Relaxed surfaces of Ti3W4C7 (R-3m)

Miller indices refer to the conventional cell with roughly a = 3.0 Å, c = 55.3 Å. A slab's termination, or an adsorbate's site, needn't be the most stable one. Unless it was free, the lattice is the bulk crystal's, which may come from another functional.

A (01-12) slab (28 C, 12 Ti and 16 W atoms), relaxed in r2SCAN:
56
Lattice="2.9882 0 0 0 18.5083 0 0 0 26.9091" pbc="T T F"
W 0 12.805 7.582
W 0 15.627 7.86
C 1.494 11.453 8.037
C 1.494 14.146 8.453
C 1.494 16.876 8.567
Ti 0 10.133 8.888
C 1.494 8.789 9.516
Ti 0 18.011 9.641
W 1.494 12.581 9.98
Ti 0 7.48 10.34
W 1.494 15.388 10.253
C 1.494 0.714 10.507
C 0 11.208 10.675
C 1.494 6.105 10.982
C 0 13.901 10.98
C 1.494 3.381 11.107
C 0 16.615 11.189
Ti 1.494 9.873 11.436
W 0 1.936 11.526
W 0 4.744 11.776
C 0 8.523 12.135
Ti 1.494 17.803 12.181
W 0 12.331 12.539
W 0 15.142 12.804
Ti 1.494 7.196 12.901
C 0 0.47 13.118
C 1.494 10.967 13.29
C 0 3.16 13.416
C 1.494 13.66 13.494
C 0 5.853 13.619
C 1.494 16.35 13.792
Ti 0 9.624 14.008
W 1.494 1.678 14.105
W 1.494 4.489 14.37
Ti 0 17.525 14.728
C 1.494 8.297 14.774
W 1.494 12.076 15.134
W 1.494 14.884 15.383
Ti 0 6.947 15.473
C 1.494 0.205 15.72
C 0 13.439 15.802
C 1.494 2.919 15.929
C 0 10.715 15.927
C 1.494 5.611 16.235
C 0 16.105 16.402
Ti 1.494 9.34 16.569
W 0 1.431 16.656
W 0 4.239 16.929
Ti 1.494 17.317 17.268
C 0 8.03 17.393
Ti 1.494 6.687 18.021
C 0 18.452 18.342
C 0 2.674 18.456
C 0 5.367 18.872
W 1.494 1.193 19.049
W 1.494 4.015 19.327

A (01-15) slab (35 C, 15 Ti and 20 W atoms), relaxed in r2SCAN with the first 38 atoms held:
70
Lattice="2.9882 0 0 1.4941 18.9257 0 0 0 29.9927" pbc="T T F"
W 1.494 10.536 11.769
W 1.494 18.681 11.903
C 1.494 3.937 11.996
Ti 2.988 15.977 12.156
C 2.988 9.091 12.317
W 1.494 13.273 12.409
W 2.988 2.492 12.544
Ti 1.494 7.654 12.866
C 2.988 11.712 12.93
C 1.494 17.024 13.287
C 2.988 6.219 13.416
C 2.988 14.34 13.545
C 2.988 0.727 13.903
Ti 1.494 4.785 13.966
W 2.988 9.947 14.289
W 2.988 18.091 14.423
C 2.988 3.347 14.516
Ti 1.494 15.387 14.676
C 1.494 8.501 14.836
W 2.988 12.683 14.929
W 1.494 1.902 15.064
Ti 2.988 7.064 15.386
C 1.494 11.122 15.45
C 2.988 16.434 15.807
C 1.494 5.63 15.936
C 1.494 13.751 16.065
C 1.494 0.137 16.422
Ti 2.988 4.195 16.486
W 1.494 9.357 16.808
W 1.494 17.501 16.943
C 1.494 2.758 17.036
Ti 2.988 14.797 17.196
C 2.988 7.912 17.356
W 1.494 12.094 17.449
W 2.988 1.312 17.583
Ti 1.494 6.474 17.905
C 2.988 10.532 17.969
C 1.494 15.844 18.327
W 1.494 14.263 7.645
C 2.988 12.798 8.053
C 2.988 15.491 8.453
W 2.988 11.111 9.353
C 1.494 9.679 9.694
Ti 1.494 16.519 9.663
W 2.988 13.844 9.943
Ti 2.988 8.254 10.388
C 1.494 12.259 10.48
C 2.988 17.602 10.702
C 1.494 6.82 10.839
C 1.494 14.951 11.021
Ti 2.988 5.42 11.497
C 1.494 1.232 11.674
C 2.988 5.061 18.509
C 2.988 13.167 18.599
C 1.494 18.493 18.919
Ti 1.494 3.63 19.004
W 2.988 8.689 19.194
W 2.988 16.924 19.44
C 2.988 2.199 19.585
Ti 1.494 14.255 19.667
C 1.494 7.489 19.927
W 1.494 0.743 20.092
Ti 2.988 5.854 20.417
C 2.988 15.212 20.893
C 1.494 4.506 21.055
C 2.988 17.909 21.397
Ti 2.988 3.033 21.489
W 1.494 16.356 21.769
C 1.494 1.624 22.163
W 2.988 0.213 22.424

A (01-18) slab (35 C, 15 Ti and 20 W atoms), relaxed in r2SCAN:
70
Lattice="2.9882 0 0 0 19.6774 0 0 0 29.4713" pbc="T T F"
W 0 12.182 7.645
C 1.494 10.675 7.879
C 1.494 13.294 8.601
W 1.494 8.85 8.947
C 0 7.386 9.062
Ti 1.494 5.883 9.538
C 0 4.372 9.785
W 1.494 11.479 9.886
Ti 0 14.142 9.906
C 0 9.849 10.224
Ti 1.494 2.952 10.266
C 0 1.281 10.558
C 0 12.439 11.09
C 1.494 15.131 11.076
W 1.494 0.013 11.157
W 0 7.964 11.253
C 1.494 6.459 11.537
Ti 0 4.978 11.93
C 1.494 17.714 12.102
C 1.494 3.494 12.252
W 0 10.602 12.288
Ti 1.494 13.332 12.334
W 0 16.064 12.306
C 1.494 8.986 12.574
Ti 0 2.047 12.713
C 1.494 0.539 13.065
W 0 18.655 13.434
C 1.494 11.513 13.522
C 0 14.255 13.525
W 1.494 7.061 13.634
C 0 5.562 13.984
Ti 1.494 4.067 14.355
C 0 16.771 14.507
C 0 2.578 14.736
W 1.494 9.674 14.692
Ti 0 12.417 14.736
W 1.494 15.161 14.779
C 0 8.063 14.964
Ti 1.494 1.09 15.116
C 0 19.272 15.487
W 1.494 17.773 15.837
C 0 10.579 15.946
C 1.494 13.321 15.949
W 0 6.179 16.037
C 1.494 4.618 16.406
Ti 0 3.109 16.758
C 1.494 15.848 16.897
Ti 1.494 11.502 17.137
C 1.494 1.662 17.219
W 0 8.77 17.165
W 0 14.233 17.184
C 1.494 7.12 17.369
Ti 0 0.179 17.541
C 1.494 18.375 17.934
W 0 16.87 18.219
W 1.494 5.144 18.314
C 1.494 9.703 18.395
C 0 12.395 18.381
C 0 3.876 18.913
Ti 1.494 2.204 19.206
C 0 14.985 19.248
Ti 0 10.693 19.566
W 1.494 13.355 19.586
C 0 0.785 19.687
Ti 1.494 18.951 19.933
C 0 17.448 20.409
W 1.494 15.984 20.525
C 1.494 11.541 20.87
C 1.494 14.159 21.592
W 0 12.653 21.826

A (10-11) slab (28 C, 12 Ti and 16 W atoms), relaxed in r2SCAN with the first 28 atoms held:
56
Lattice="2.9882 0 0 -1.4941 18.4479 0 0 0 28.1544" pbc="T T F"
Ti 1.494 0.121 11.558
Ti 0 10.635 11.929
C 0 6.822 12.108
C 0 4.134 12.234
C 0 1.437 12.36
W 1.494 16.037 12.54
W 1.494 13.229 12.671
C 1.494 9.405 12.85
W 1.494 5.582 13.029
W 1.494 2.774 13.161
C 0 17.374 13.341
C 0 14.677 13.467
C 0 11.989 13.593
Ti 0 8.176 13.771
Ti 0 0.242 14.143
Ti 1.494 10.756 14.514
C 1.494 6.943 14.693
C 1.494 4.255 14.819
C 1.494 1.558 14.945
W 0 16.158 15.125
W 0 13.35 15.256
C 0 9.526 15.435
W 0 5.703 15.614
W 0 2.895 15.746
C 1.494 17.495 15.926
C 1.494 14.798 16.052
C 1.494 12.11 16.178
Ti 1.494 8.297 16.356
W 1.494 15.883 7.592
W 1.494 13.015 7.702
C 0 17.237 8.106
C 0 11.728 8.344
C 0 14.469 8.351
Ti 0 0.025 9.026
Ti 1.494 10.542 9.374
C 1.494 1.493 9.763
W 0 15.95 9.973
W 0 13.125 10.097
C 0 9.275 10.206
W 0 2.554 10.705
C 1.494 17.289 10.732
C 1.494 14.569 10.9
C 1.494 11.857 10.983
Ti 1.494 8.12 11.216
Ti 1.494 0.378 16.667
Ti 0 10.819 17.073
C 0 4.35 17.328
C 0 7.085 17.29
C 0 1.65 17.616
W 1.494 5.806 18.147
C 1.494 9.643 18.086
W 1.494 3.001 18.214
Ti 0 8.373 18.917
C 1.494 4.421 19.804
C 1.494 7.144 19.922
W 0 5.786 20.483

A (10-14) slab (28 C, 12 Ti and 16 W atoms), relaxed in r2SCAN:
56
Lattice="2.9882 0 0 0 18.7479 0 0 0 28.8671" pbc="T T F"
W 0 12.442 7.698
C 1.494 13.879 8.206
C 1.494 11.181 8.433
Ti 0 10.116 9.575
W 1.494 15.476 9.574
C 0 16.907 9.93
W 1.494 12.724 10.039
C 1.494 8.957 10.535
C 0 14.25 10.654
Ti 1.494 18.261 10.672
C 0 11.586 11.061
C 0 1.055 11.192
Ti 0 7.928 11.648
W 1.494 2.221 11.988
W 0 15.92 11.981
Ti 1.494 10.514 12.118
C 1.494 17.35 12.53
C 1.494 6.725 12.644
W 0 13.16 12.582
C 0 9.378 13.136
C 1.494 14.701 13.111
C 1.494 4.009 13.242
Ti 0 18.699 13.189
W 0 5.622 13.699
C 1.494 12.06 13.656
C 1.494 1.377 13.781
Ti 1.494 8.296 14.198
W 0 2.863 14.391
W 1.494 16.361 14.476
Ti 0 10.928 14.669
C 0 17.847 15.086
C 0 7.164 15.211
W 1.494 13.602 15.168
C 0 15.215 15.625
Ti 1.494 0.525 15.678
C 1.494 9.846 15.731
C 0 4.523 15.756
C 0 12.499 16.223
C 0 1.874 16.337
W 1.494 6.065 16.285
Ti 0 8.711 16.749
W 1.494 3.304 16.886
W 0 17.003 16.879
Ti 1.494 11.297 17.219
C 1.494 18.169 17.676
C 1.494 7.638 17.806
Ti 0 0.963 18.196
C 1.494 4.974 18.213
C 0 10.267 18.332
W 0 6.5 18.828
C 1.494 2.317 18.937
W 0 3.748 19.293
Ti 1.494 9.108 19.292
C 0 8.043 20.434
C 0 5.345 20.661
W 1.494 6.782 21.169

A (0 1 -1 11) slab (35 C, 15 Ti and 20 W atoms), relaxed in r2SCAN with the first 28 atoms held:
70
Lattice="2.9882 0 0 1.4941 20.7272 0 0 0 26.9931" pbc="T T F"
C 2.988 19.129 11.309
W 1.494 17.488 11.434
W 2.988 8.436 11.624
C 1.494 6.901 11.804
Ti 2.988 5.373 11.988
C 2.988 12.879 11.971
C 1.494 3.848 12.173
Ti 2.988 2.323 12.358
C 1.494 15.544 12.374
C 1.494 0.795 12.541
W 1.494 19.987 12.721
W 2.988 10.935 12.911
C 1.494 9.294 13.036
Ti 1.494 13.619 13.323
C 1.494 17.945 13.61
W 2.988 16.303 13.735
W 1.494 7.251 13.925
C 2.988 5.716 14.105
Ti 1.494 4.188 14.288
C 1.494 11.694 14.272
C 2.988 2.663 14.473
Ti 1.494 1.138 14.658
C 2.988 14.36 14.674
C 1.494 20.337 14.842
W 2.988 18.802 15.022
W 1.494 9.75 15.212
C 2.988 8.109 15.337
Ti 2.988 12.434 15.624
C 2.988 14.859 7.436
C 1.494 11.58 8.538
W 2.988 13.223 8.454
Ti 1.494 15.791 8.582
W 2.988 18.73 9.273
C 1.494 20.1 9.273
C 2.988 8.161 9.388
W 1.494 9.658 9.388
Ti 1.494 6.612 9.723
C 1.494 14.036 9.715
C 2.988 5.098 9.814
C 2.988 16.744 9.96
Ti 1.494 3.593 10.103
C 2.988 2.04 10.186
W 1.494 0.533 10.424
W 1.494 12.101 10.687
C 2.988 10.444 10.792
Ti 2.988 14.851 11.011
C 2.988 16.776 15.908
W 1.494 15.133 15.998
W 2.988 6.065 16.186
C 1.494 4.488 16.381
Ti 2.988 2.955 16.547
C 2.988 10.483 16.654
C 1.494 1.462 16.819
C 1.494 13.169 16.942
Ti 1.494 20.673 16.959
C 2.988 19.15 17.187
W 1.494 17.609 17.343
W 2.988 8.523 17.398
C 1.494 6.955 17.578
Ti 1.494 11.334 18.037
W 2.988 13.872 18.235
W 1.494 4.816 18.334
C 1.494 15.574 18.261
C 2.988 3.486 18.775
Ti 1.494 1.786 18.859
C 2.988 0.323 19.16
C 2.988 12.251 19.206
Ti 2.988 19.524 19.234
W 2.988 16.551 19.506
C 1.494 17.992 19.544

A (0 1 -1 14) slab (35 C, 15 Ti and 20 W atoms), relaxed in r2SCAN:
70
Lattice="2.9882 0 0 0 22.0323 0 0 0 26.2406" pbc="T T F"
C 0 13.912 7.38
C 1.494 10.561 8.179
W 0 12.192 8.249
C 0 7.09 8.63
Ti 1.494 14.743 8.603
C 0 3.954 8.679
C 0 0.734 8.757
Ti 1.494 2.457 8.834
Ti 1.494 5.515 8.765
W 1.494 8.578 8.822
W 1.494 21.401 9.08
C 1.494 12.882 9.577
W 0 17.616 9.573
C 1.494 19.184 9.601
C 0 15.571 10.048
C 0 9.213 10.313
W 1.494 10.866 10.381
C 1.494 5.6 10.845
C 1.494 2.537 10.89
Ti 0 4.069 10.897
W 0 7.13 10.897
Ti 0 13.56 10.931
Ti 0 1.025 11.029
W 0 19.913 11.086
C 1.494 21.506 11.057
W 1.494 16.139 11.573
C 0 11.51 11.743
C 0 17.78 11.667
C 1.494 14.132 12.333
C 1.494 7.822 12.422
W 0 9.456 12.494
C 0 4.179 13.028
W 1.494 5.724 13.027
C 0 1.087 13.12
Ti 1.494 2.63 13.069
Ti 1.494 12.103 13.12
W 1.494 18.482 13.213
C 0 20.027 13.213
Ti 1.494 21.576 13.172
W 0 14.751 13.746
C 1.494 16.384 13.819
C 1.494 10.074 13.907
C 0 12.697 14.497
C 0 6.426 14.574
W 1.494 8.067 14.668
Ti 0 1.149 15.211
C 1.494 2.7 15.184
W 0 4.293 15.155
Ti 0 10.647 15.31
W 0 17.076 15.344
Ti 0 20.138 15.343
C 1.494 18.606 15.396
C 1.494 21.669 15.351
W 1.494 13.34 15.86
C 0 14.993 15.928
C 0 8.635 16.192
C 1.494 5.022 16.64
W 0 6.59 16.667
C 1.494 11.324 16.664
W 1.494 2.805 17.161
W 1.494 15.629 17.418
Ti 1.494 21.75 17.407
C 0 1.44 17.483
Ti 1.494 18.692 17.476
Ti 1.494 9.463 17.638
C 0 17.117 17.61
C 0 20.252 17.561
W 0 12.014 17.991
C 1.494 13.646 18.061
C 0 10.294 18.861

A (0 1 -1 11) slab (70 C, 30 Ti and 40 W atoms), relaxed in r2SCAN:
140
Lattice="5.9763 0 0 1.4941 20.7272 0 0 0 26.2436" pbc="T T F"
Ti 1.494 20.712 7.559
C 2.988 4.031 7.949
W 1.442 2.72 7.993
W 4.534 2.72 7.993
C 5.976 4.123 7.982
C 2.989 12.854 8.034
C 5.976 12.854 8.033
W 1.494 14.307 8.095
W 4.482 14.281 8.078
Ti 1.494 11.315 8.344
Ti 4.482 11.314 8.345
C 1.494 18.822 8.343
C 2.988 9.816 8.441
C 5.976 9.817 8.443
C 4.483 18.513 8.362
C 1.501 0.721 8.652
C 4.475 0.721 8.652
Ti 1.494 8.315 8.737
Ti 4.483 8.315 8.737
C 2.988 6.763 8.839
C 5.976 6.765 8.85
W 1.501 5.264 9.101
W 4.475 5.265 9.101
C 2.972 15.259 9.334
C 5.993 15.258 9.334
W 1.495 16.999 9.299
W 4.482 16.937 9.366
Ti 3.03 19.539 9.619
Ti 5.935 19.538 9.618
C 1.483 3.07 10.045
C 4.493 3.07 10.046
W 2.988 1.423 10.086
W 5.976 1.465 10.149
W 2.993 13.208 10.239
W 5.972 13.209 10.238
C 1.494 11.665 10.391
C 4.482 11.663 10.393
Ti 2.988 10.138 10.622
Ti 5.977 10.138 10.622
C 2.972 17.622 10.654
C 5.992 17.622 10.653
C 1.494 8.61 10.779
C 4.482 8.61 10.779
Ti 2.988 7.094 11.027
Ti 5.976 7.095 11.027
C 1.494 20.267 11.034
C 4.482 20.263 11.024
C 1.494 5.55 11.177
C 4.482 5.55 11.177
W 2.988 3.988 11.394
W 5.976 4 11.408
W 2.98 15.678 11.573
W 5.985 15.677 11.573
C 1.494 14.031 11.669
C 4.483 14.037 11.668
Ti 1.494 18.382 11.965
Ti 4.482 18.359 11.972
C 2.987 1.952 12.289
C 5.976 1.955 12.307
W 1.496 0.303 12.402
W 4.48 0.299 12.405
W 1.493 11.998 12.545
W 4.484 11.999 12.545
C 2.988 10.459 12.726
C 5.976 10.462 12.733
Ti 1.494 8.931 12.933
Ti 4.483 8.931 12.933
C 1.493 16.429 12.922
C 4.483 16.43 12.921
C 2.988 7.401 13.121
C 5.976 7.403 13.123
Ti 1.495 5.873 13.31
Ti 4.482 5.873 13.311
C 2.989 19.102 13.322
C 5.975 19.101 13.322
C 2.988 4.342 13.51
C 5.976 4.345 13.517
W 1.495 2.805 13.699
W 4.48 2.805 13.698
W 1.493 14.501 13.841
W 4.485 14.505 13.839
C 2.988 12.849 13.937
C 5.977 12.852 13.955
Ti 2.989 17.149 14.279
Ti 5.976 17.172 14.271
C 1.494 0.773 14.575
C 4.482 0.767 14.576
W 1.503 19.853 14.671
W 4.473 19.854 14.671
W 2.989 10.804 14.836
W 5.976 10.815 14.849
C 1.494 9.254 15.066
C 4.483 9.254 15.067
Ti 2.988 7.708 15.217
Ti 5.976 7.709 15.217
C 2.988 15.264 15.209
C 5.977 15.268 15.22
C 1.494 6.194 15.465
C 4.482 6.194 15.465
Ti 2.988 4.666 15.622
Ti 5.976 4.666 15.622
C 1.51 17.909 15.589
C 4.466 17.909 15.591
C 1.494 3.139 15.853
C 4.482 3.141 15.851
W 2.992 1.595 16.005
W 5.972 1.596 16.005
W 2.989 13.339 16.095
C 1.505 11.734 16.198
C 4.471 11.733 16.198
W 5.976 13.381 16.158
Ti 1.452 15.992 16.624
Ti 4.524 15.992 16.625
W 2.987 18.532 16.944
W 5.976 18.594 16.878
C 1.511 20.272 16.91
C 4.466 20.273 16.909
W 1.487 9.54 17.142
W 4.489 9.539 17.142
C 2.988 8.039 17.394
C 5.976 8.041 17.405
Ti 1.494 6.489 17.507
Ti 4.482 6.489 17.507
C 1.487 14.083 17.591
C 4.489 14.083 17.592
C 2.988 4.986 17.801
C 5.976 4.988 17.803
Ti 1.494 3.489 17.899
Ti 4.482 3.489 17.899
C 2.988 16.709 17.9
C 5.976 17.018 17.882
W 1.494 0.497 18.149
W 4.482 0.522 18.166
C 2.989 1.95 18.211
C 5.975 1.949 18.209
C 2.988 10.681 18.262
C 5.977 10.773 18.294
W 1.547 12.084 18.251
W 4.43 12.084 18.251
Ti 2.988 14.819 18.685
